Relaxed surfaces of Zr3Ti2Ge3 (P63/mcm)

Miller indices refer to the conventional cell with roughly a = 7.9 Å, c = 5.4 Å. A slab's termination, or an adsorbate's site, needn't be the most stable one. Unless it was free, the lattice is the bulk crystal's, which may come from another functional.

A (10-10) slab with Ge2Zr2 beyond the crystal's formula (14 Ge, 8 Ti and 14 Zr atoms), relaxed in r2SCAN:
36
Lattice="5.3934 0 0 0 7.8821 0 0 0 28.6522" pbc="T T F"
Zr 4.045 2.002 7.562
Ge 1.348 3.147 7.568
Ge 4.045 4.735 7.568
Zr 1.348 5.88 7.562
Zr 1.348 0.984 9.184
Zr 4.045 6.898 9.184
Ti 0 3.941 9.803
Ti 2.697 3.941 9.803
Ge 4.045 1.556 10.196
Ge 1.348 6.326 10.196
Ge 1.348 2.37 11.617
Ge 4.045 5.512 11.617
Ti 0 0 12.051
Ti 2.697 0 12.051
Zr 4.045 2.949 12.612
Zr 1.348 4.933 12.612
Ge 4.045 0.816 14.326
Zr 1.348 1.96 14.326
Zr 4.045 5.922 14.326
Ge 1.348 7.066 14.326
Zr 4.045 2.949 16.041
Zr 1.348 4.933 16.041
Ti 0 0 16.602
Ti 2.697 0 16.602
Ge 1.348 2.37 17.035
Ge 4.045 5.512 17.035
Ge 4.045 1.556 18.456
Ge 1.348 6.326 18.456
Ti 0 3.941 18.849
Ti 2.697 3.941 18.849
Zr 1.348 0.984 19.468
Zr 4.045 6.898 19.468
Zr 4.045 2.002 21.09
Ge 1.348 3.147 21.084
Ge 4.045 4.735 21.084
Zr 1.348 5.88 21.09

A (10-10) slab with Ge4Ti2Zr2 beyond the crystal's formula (28 Ge, 18 Ti and 26 Zr atoms), relaxed in r2SCAN:
72
Lattice="7.8821 0 0 0 10.7868 0 0 0 28.6522" pbc="T T F"
Ge 4.735 1.31 7.564
Zr 2.004 1.352 7.559
Ge 3.132 4.046 7.562
Zr 5.858 4.045 7.56
Zr 2.004 6.74 7.56
Ge 4.735 6.78 7.565
Ge 3.168 9.439 7.577
Ti 5.765 9.438 7.73
Zr 6.893 1.337 9.175
Zr 0.977 4.046 9.186
Zr 6.893 6.754 9.175
Zr 0.981 9.439 9.177
Ti 3.94 2.695 9.797
Ti 3.94 5.396 9.797
Ti 3.943 8.094 9.814
Ti 3.943 10.783 9.814
Ge 1.552 1.346 10.192
Ge 6.32 4.046 10.194
Ge 1.552 6.745 10.193
Ge 6.327 9.439 10.206
Ge 5.512 1.35 11.617
Ge 2.371 4.045 11.615
Ge 5.512 6.74 11.618
Ge 2.366 9.438 11.618
Ti 7.88 0 12.049
Ti -0.001 2.697 12.046
Ti -0.001 5.393 12.047
Ti 7.88 8.09 12.049
Zr 2.946 1.35 12.608
Zr 4.933 4.045 12.613
Zr 2.946 6.74 12.609
Zr 4.928 9.439 12.622
Ge 0.815 1.349 14.324
Zr 5.924 1.349 14.326
Zr 1.959 4.046 14.325
Ge 7.068 4.045 14.326
Ge 0.815 6.741 14.326
Zr 5.923 6.741 14.327
Zr 1.958 9.438 14.326
Ge 7.067 9.438 14.328
Zr 2.954 1.348 16.031
Zr 4.936 4.047 16.043
Zr 2.949 6.742 16.04
Zr 4.937 9.437 16.045
Ti 0.002 0 16.604
Ti 0.002 2.697 16.603
Ti 0.001 5.393 16.606
Ti 0.001 8.089 16.606
Ge 5.516 1.348 17.035
Ge 2.371 4.047 17.034
Ge 5.511 6.742 17.037
Ge 2.37 9.437 17.035
Ge 1.555 1.348 18.446
Ge 6.33 4.041 18.46
Ge 1.562 6.741 18.459
Ge 6.33 9.441 18.46
Ti 3.939 0.004 18.838
Ti 3.939 2.692 18.838
Ti 3.942 5.391 18.855
Ti 3.942 8.092 18.856
Zr 6.901 1.348 19.475
Zr 0.989 4.032 19.477
Zr 6.905 6.741 19.466
Zr 0.989 9.45 19.478
Ti 2.117 1.348 20.922
Ge 4.714 1.348 21.075
Ge 3.147 4.006 21.088
Zr 5.878 4.047 21.092
Zr 2.024 6.741 21.092
Ge 4.75 6.741 21.09
Zr 5.878 9.434 21.093
Ge 3.147 9.477 21.088

A (10-10) slab with Ge2Ti2 beyond the crystal's formula (14 Ge, 10 Ti and 12 Zr atoms), relaxed in r2SCAN:
36
Lattice="5.3934 0 0 0 7.8821 0 0 0 28.6522" pbc="T T F"
Zr 4.045 2.005 7.559
Ge 1.348 3.152 7.574
Ge 4.045 4.733 7.565
Ti 1.348 5.738 7.732
Zr 1.348 0.975 9.18
Zr 4.045 6.888 9.167
Ti 0.003 3.943 9.808
Ti 2.694 3.943 9.808
Ge 4.045 1.546 10.189
Ge 1.348 6.323 10.202
Ge 1.348 2.366 11.614
Ge 4.045 5.512 11.618
Ti 0 7.879 12.047
Ti 2.697 7.879 12.047
Zr 4.045 2.944 12.606
Zr 1.348 4.927 12.623
Ge 4.045 0.814 14.324
Zr 1.348 1.959 14.324
Zr 4.045 5.923 14.328
Ge 1.348 7.068 14.328
Zr 4.045 2.956 16.03
Zr 1.348 4.939 16.047
Ti 0 0.003 16.605
Ti 2.697 0.003 16.605
Ge 1.348 2.37 17.034
Ge 4.045 5.516 17.038
Ge 4.045 1.559 18.45
Ge 1.348 6.336 18.464
Ti 2.699 3.939 18.844
Ti 5.391 3.939 18.844
Zr 1.348 0.994 19.485
Zr 4.045 6.907 19.472
Ti 4.045 2.144 20.921
Ge 1.348 3.149 21.087
Ge 4.045 4.73 21.078
Zr 1.348 5.877 21.094

A (10-10) slab with Ge3Zr5 beyond the crystal's formula (12 Ge, 6 Ti and 14 Zr atoms), relaxed in r2SCAN:
32
Lattice="5.3934 0 0 0 7.8821 0 0 0 27.2324" pbc="T T F"
Ge 3.972 1.601 7.446
Ge 1.422 6.281 7.446
Zr 0 3.941 7.823
Ti 2.697 3.941 8.042
Zr 1.342 1.023 8.313
Zr 4.051 6.859 8.313
Zr 4.035 1.961 10.211
Ge 1.328 3.073 10.199
Ge 4.065 4.809 10.199
Zr 1.359 5.921 10.211
Zr 1.344 0.98 11.927
Zr 4.05 6.902 11.927
Ti 0 3.941 12.47
Ti 2.697 3.941 12.455
Ge 4.04 1.563 12.912
Ge 1.354 6.319 12.912
Ge 1.354 2.378 14.321
Ge 4.04 5.504 14.321
Ti 0 0 14.762
Ti 2.697 0 14.778
Zr 4.05 2.961 15.306
Zr 1.344 4.921 15.306
Ge 4.065 0.868 17.033
Zr 1.359 1.98 17.022
Zr 4.035 5.903 17.022
Ge 1.328 7.014 17.033
Zr 4.051 2.918 18.919
Zr 1.342 4.964 18.919
Ti 2.697 0 19.19
Zr 0 0 19.409
Ge 1.422 2.34 19.786
Ge 3.972 5.542 19.786

A (10-10) slab with Ge9Zr15 beyond the crystal's formula (24 Ge, 10 Ti and 30 Zr atoms), relaxed in r2SCAN:
64
Lattice="5.3934 0 0 0 15.7642 0 0 0 27.2324" pbc="T T F"
Ge 3.938 1.629 7.446
Ge 1.454 6.255 7.449
Ge 4.073 9.401 7.431
Ge 1.318 14.246 7.428
Zr 5.393 3.942 7.825
Zr 2.695 11.823 7.84
Zr 5.393 11.823 7.853
Ti 2.697 3.942 8.06
Zr 1.308 1.059 8.304
Zr 4.085 6.824 8.305
Zr 1.379 8.864 8.33
Zr 4.012 14.782 8.329
Zr 4.028 1.965 10.216
Ge 1.321 3.081 10.208
Ge 4.073 4.806 10.21
Zr 1.365 5.923 10.221
Zr 4.05 9.833 10.201
Ge 1.354 10.942 10.196
Ge 4.037 12.701 10.195
Zr 1.34 13.808 10.197
Zr 1.339 0.981 11.924
Zr 4.054 6.9 11.933
Zr 1.351 8.861 11.933
Zr 4.04 14.787 11.925
Ti 0.002 3.942 12.479
Ti 2.698 3.944 12.462
Ti 2.694 11.821 12.454
Ti 5.391 11.822 12.453
Ge 4.037 1.565 12.912
Ge 1.354 6.321 12.92
Ge 4.047 9.444 12.909
Ge 1.347 14.199 12.901
Ge 1.356 2.376 14.32
Ge 4.046 5.506 14.331
Ge 1.347 10.261 14.324
Ge 4.039 13.384 14.313
Ti 5.392 -0.001 14.753
Ti 0.002 7.883 14.78
Ti 2.699 7.885 14.778
Ti 2.695 15.761 14.77
Zr 4.054 2.96 15.308
Zr 1.353 4.918 15.308
Zr 4.042 10.844 15.3
Zr 1.34 12.806 15.299
Ge 4.073 0.86 17.024
Zr 1.365 1.976 17.016
Zr 4.053 5.897 17.036
Ge 1.357 7.004 17.037
Ge 4.04 8.763 17.036
Zr 1.343 9.872 17.031
Zr 4.028 13.783 17.011
Ge 1.32 14.9 17.023
Zr 4.085 2.882 18.928
Zr 1.382 4.923 18.903
Zr 4.014 10.841 18.902
Zr 1.308 12.881 18.927
Ti 2.697 -0.001 19.173
Zr 0.001 -0.001 19.407
Zr 0.001 7.882 19.379
Zr 2.698 7.882 19.393
Ge 1.455 2.312 19.786
Ge 4.075 5.46 19.804
Ge 1.321 10.304 19.801
Ge 3.939 13.45 19.783

A (10-10) slab with Ge6Zr10 beyond the crystal's formula (12 Ge, 4 Ti and 16 Zr atoms), relaxed in r2SCAN:
32
Lattice="5.3934 0 0 0 7.8821 0 0 0 27.2324" pbc="T T F"
Ge 4.045 1.54 7.43
Ge 1.348 6.342 7.43
Zr 0 3.941 7.851
Zr 2.697 3.941 7.851
Zr 1.348 1.018 8.323
Zr 4.045 6.864 8.323
Zr 4.045 1.956 10.207
Ge 1.348 3.069 10.205
Ge 4.045 4.813 10.205
Zr 1.348 5.926 10.207
Zr 1.348 0.981 11.93
Zr 4.045 6.901 11.93
Ti 0 3.941 12.462
Ti 2.697 3.941 12.462
Ge 4.045 1.562 12.91
Ge 1.348 6.32 12.91
Ge 1.348 2.379 14.322
Ge 4.045 5.503 14.322
Ti 0 0 14.77
Ti 2.697 0 14.77
Zr 4.045 2.96 15.302
Zr 1.348 4.922 15.302
Ge 4.045 0.872 17.027
Zr 1.348 1.985 17.025
Zr 4.045 5.897 17.025
Ge 1.348 7.01 17.027
Zr 4.045 2.923 18.91
Zr 1.348 4.959 18.91
Zr 0 0 19.381
Zr 2.697 0 19.381
Ge 1.348 2.401 19.802
Ge 4.045 5.481 19.802

A (10-10) slab (12 Ge, 8 Ti and 12 Zr atoms), relaxed in r2SCAN:
32
Lattice="5.3934 0 0 0 7.8821 0 0 0 27.2324" pbc="T T F"
Ge 4.045 1.661 7.462
Ge 1.348 6.221 7.462
Ti 0 3.941 8.013
Ti 2.697 3.941 8.013
Zr 1.348 1.031 8.298
Zr 4.045 6.851 8.298
Zr 4.045 1.965 10.216
Ge 1.348 3.073 10.19
Ge 4.045 4.809 10.19
Zr 1.348 5.917 10.216
Zr 1.348 0.98 11.926
Zr 4.045 6.902 11.926
Ti 0 3.941 12.461
Ti 2.697 3.941 12.461
Ge 4.045 1.563 12.913
Ge 1.348 6.319 12.913
Ge 1.348 2.378 14.319
Ge 4.045 5.504 14.319
Ti 0 0 14.772
Ti 2.697 0 14.772
Zr 4.045 2.961 15.307
Zr 1.348 4.921 15.307
Ge 4.045 0.868 17.042
Zr 1.348 1.976 17.016
Zr 4.045 5.906 17.016
Ge 1.348 7.014 17.042
Zr 4.045 2.91 18.935
Zr 1.348 4.972 18.935
Ti 0 0 19.22
Ti 2.697 0 19.22
Ge 1.348 2.28 19.77
Ge 4.045 5.602 19.77

A (10-10) slab with Ge6Zr2 beyond the crystal's formula (30 Ge, 16 Ti and 26 Zr atoms), relaxed in r2SCAN:
72
Lattice="5.3934 0 0 0 15.7642 0 0 0 28.6522" pbc="T T F"
Ge 4.045 12.519 7.422
Zr 4.045 2.118 7.535
Ge 1.348 11.067 7.54
Ge 1.348 3.111 7.568
Ge 4.045 4.79 7.567
Zr 1.348 5.861 7.575
Zr 4.045 9.859 7.566
Ge 1.348 13.787 7.919
Zr 4.045 14.702 9.074
Zr 1.348 0.941 9.194
Zr 4.045 6.896 9.212
Zr 1.348 8.86 9.195
Ti 2.698 3.924 9.798
Ti 5.392 3.924 9.798
Ti 2.703 11.811 9.816
Ti 5.387 11.811 9.816
Ge 4.045 1.506 10.144
Ge 1.348 6.319 10.207
Ge 4.045 9.438 10.204
Ge 1.348 14.181 10.355
Ge 1.348 2.364 11.6
Ge 4.045 5.501 11.625
Ge 1.348 10.235 11.623
Ge 4.045 13.409 11.604
Ti 2.704 0.006 12.042
Ti 5.386 0.006 12.042
Ti 2.697 7.871 12.054
Ti 5.393 7.871 12.054
Zr 4.045 2.926 12.578
Zr 1.348 4.919 12.614
Zr 4.045 10.834 12.611
Zr 1.348 12.767 12.677
Ge 4.045 0.829 14.327
Zr 1.348 1.971 14.317
Zr 4.045 5.911 14.335
Ge 1.348 7.054 14.325
Ge 4.045 8.687 14.325
Zr 1.348 9.816 14.337
Zr 4.045 13.831 14.315
Ge 1.348 14.959 14.327
Zr 4.045 2.963 16.039
Zr 4.045 10.879 15.975
Zr 1.348 12.812 16.041
Zr 1.348 4.956 16.074
Ti 0.001 0.011 16.598
Ti 2.696 0.011 16.598
Ti 0.007 7.876 16.61
Ti 2.69 7.876 16.61
Ge 1.348 2.382 17.027
Ge 1.348 10.237 17.048
Ge 4.045 13.411 17.029
Ge 4.045 5.518 17.052
Ge 4.045 9.465 18.297
Ge 4.045 1.563 18.445
Ge 1.348 14.209 18.448
Ge 1.348 6.376 18.508
Ti 0.006 11.836 18.837
Ti 2.691 11.836 18.837
Ti 0.001 3.958 18.854
Ti 2.695 3.958 18.854
Zr 1.348 0.986 19.441
Zr 4.045 6.941 19.458
Zr 4.045 14.786 19.457
Zr 1.348 8.944 19.578
Ge 4.045 9.859 20.734
Zr 4.045 2.021 21.078
Ge 1.348 3.092 21.085
Ge 4.045 4.771 21.084
Zr 1.348 5.764 21.117
Ge 4.045 12.58 21.113
Zr 1.348 13.787 21.086
Ge 1.348 11.127 21.23
